Relaxed structures from a DFT study of the gas-phase silylation Ru(C2H5)Cp(CO)2 + SiHCl3 → Ru(SiCl3)Cp(CO)2 + C2H6

They can include metastable forms and fragments. Learned potentials proposed many of the starting structures.

A free molecule (7 C, 3 Cl, 5 H, 2 O, 1 Ru and 1 Si atoms, singlet), relaxed in ωB97X-D3(BJ):
19
pbc="F F F"
Ru 0.209 0.11 -0.492
C 1.955 0.222 0.94
H 2.987 0.039 0.643
C 1.018 -0.774 1.388
H 1.215 -1.838 1.512
C -0.208 -0.113 1.695
H -1.111 -0.586 2.078
C -0.053 1.273 1.391
H -0.815 2.04 1.519
C 1.298 1.477 0.942
H 1.735 2.43 0.646
C 0.907 -1.053 -1.794
O 1.355 -1.773 -2.559
C -0.348 1.349 -1.791
O -0.685 2.129 -2.556
Cl -1.881 -2.824 0.025
Si -1.809 -0.943 -0.828
Cl -3.393 0.072 0.028
Cl -2.375 -1.236 -2.786
